Relaxed surfaces of CuNiO2 (R-3m)

Miller indices refer to the conventional cell with roughly a = 2.9 Å, c = 16.9 Å. A slab's termination, or an adsorbate's site, needn't be the most stable one. Unless it was free, the lattice is the bulk crystal's, which may come from another functional.

A (01-12) slab (3 Cu, 3 Ni and 6 O atoms, net moment 3 μB), relaxed in RPBE:
12
Lattice="2.9946 0 0 0 5.9428 0 0 0 20.1777" pbc="T T F"
O 0 2.669 7.115
Ni 1.497 1.56 7.611
Cu 0 4.438 7.609
O 0 0.323 7.971
O 1.497 1.89 9.637
Ni 0 0.708 10.089
Cu 1.497 3.679 10.089
O 1.497 5.468 10.541
O 0 1.092 12.207
Cu 0 2.92 12.569
Ni 1.497 5.798 12.567
O 0 4.69 13.063

A (01-12) slab with H added as an adsorbate (6 Cu, 1 H, 6 Ni and 12 O atoms, net moment 7.1 μB), relaxed in RPBE with the first 14 atoms held:
25
Lattice="-5.9893 0 0 -2.9946 -5.9428 0 0 0 20.1777" pbc="T T F"
O -5.989 -3.274 5.865
O -2.995 -3.274 5.865
Ni -7.487 -4.383 6.361
Ni -4.492 -4.383 6.361
Cu -5.989 -1.504 6.359
Cu -2.995 -1.504 6.359
O -5.989 -5.619 6.721
O -2.995 -5.619 6.721
O -7.487 -4.053 8.387
O -4.492 -4.053 8.387
Ni -5.989 -5.235 8.839
Ni -2.995 -5.235 8.839
Cu -4.492 -2.264 8.839
Cu -1.497 -2.264 8.839
O -4.46 -0.483 9.33
O -1.53 -0.483 9.33
O -2.995 -4.792 10.886
O -5.989 -4.792 11.018
Cu -5.989 -2.961 11.334
Cu -2.995 -3.035 11.348
Ni -4.535 -0.061 11.329
Ni -1.454 -0.061 11.329
O -5.989 -1.197 11.873
O -2.995 -1.261 12.017
H -2.995 -1.302 12.989

A (01-12) slab with OH added as an adsorbate (6 Cu, 1 H, 6 Ni and 13 O atoms, net moment 5 μB), relaxed in RPBE with the first 14 atoms held:
26
Lattice="-5.9893 0 0 -2.9946 -5.9428 0 0 0 20.1777" pbc="T T F"
O -5.989 -3.274 5.865
O -2.995 -3.274 5.865
Ni -7.487 -4.383 6.361
Ni -4.492 -4.383 6.361
Cu -5.989 -1.504 6.359
Cu -2.995 -1.504 6.359
O -5.989 -5.619 6.721
O -2.995 -5.619 6.721
O -7.487 -4.053 8.387
O -4.492 -4.053 8.387
Ni -5.989 -5.235 8.839
Ni -2.995 -5.235 8.839
Cu -4.492 -2.264 8.839
Cu -1.497 -2.264 8.839
O -4.492 -0.475 9.262
O -1.497 -0.485 9.393
O -6.017 -4.822 10.851
O -2.972 -4.817 10.862
Cu -6.008 -3.001 11.258
Cu -2.966 -2.994 11.264
Ni -4.495 -0.116 11.275
Ni -1.497 -0.065 11.354
O -5.961 -1.239 11.748
O -3.014 -1.229 11.77
O -4.477 -5.308 13.062
H -1.915 -0.032 13.627

A (01-12) slab with OH added as an adsorbate (6 Cu, 1 H, 6 Ni and 13 O atoms, net moment 5.1 μB), relaxed in RPBE with the first 14 atoms held:
26
Lattice="-5.9893 0 0 -2.9946 -5.9428 0 0 0 20.1777" pbc="T T F"
O -5.989 -3.274 5.865
O -2.995 -3.274 5.865
Ni -7.487 -4.383 6.361
Ni -4.492 -4.383 6.361
Cu -5.989 -1.504 6.359
Cu -2.995 -1.504 6.359
O -5.989 -5.619 6.721
O -2.995 -5.619 6.721
O -7.487 -4.053 8.387
O -4.492 -4.053 8.387
Ni -5.989 -5.235 8.839
Ni -2.995 -5.235 8.839
Cu -4.492 -2.264 8.839
Cu -1.497 -2.264 8.839
O -4.492 -0.477 9.294
O -1.497 -0.486 9.281
O -5.953 -4.835 10.876
O -3.032 -4.835 10.876
Ni -4.492 -0.08 11.313
Ni -1.498 -0.128 11.295
Cu -5.972 -3.03 11.486
Cu -3.012 -3.029 11.484
O -5.953 -1.182 11.836
O -3.032 -1.182 11.836
O -7.487 -3.423 12.777
H -1.498 -2.672 13.399
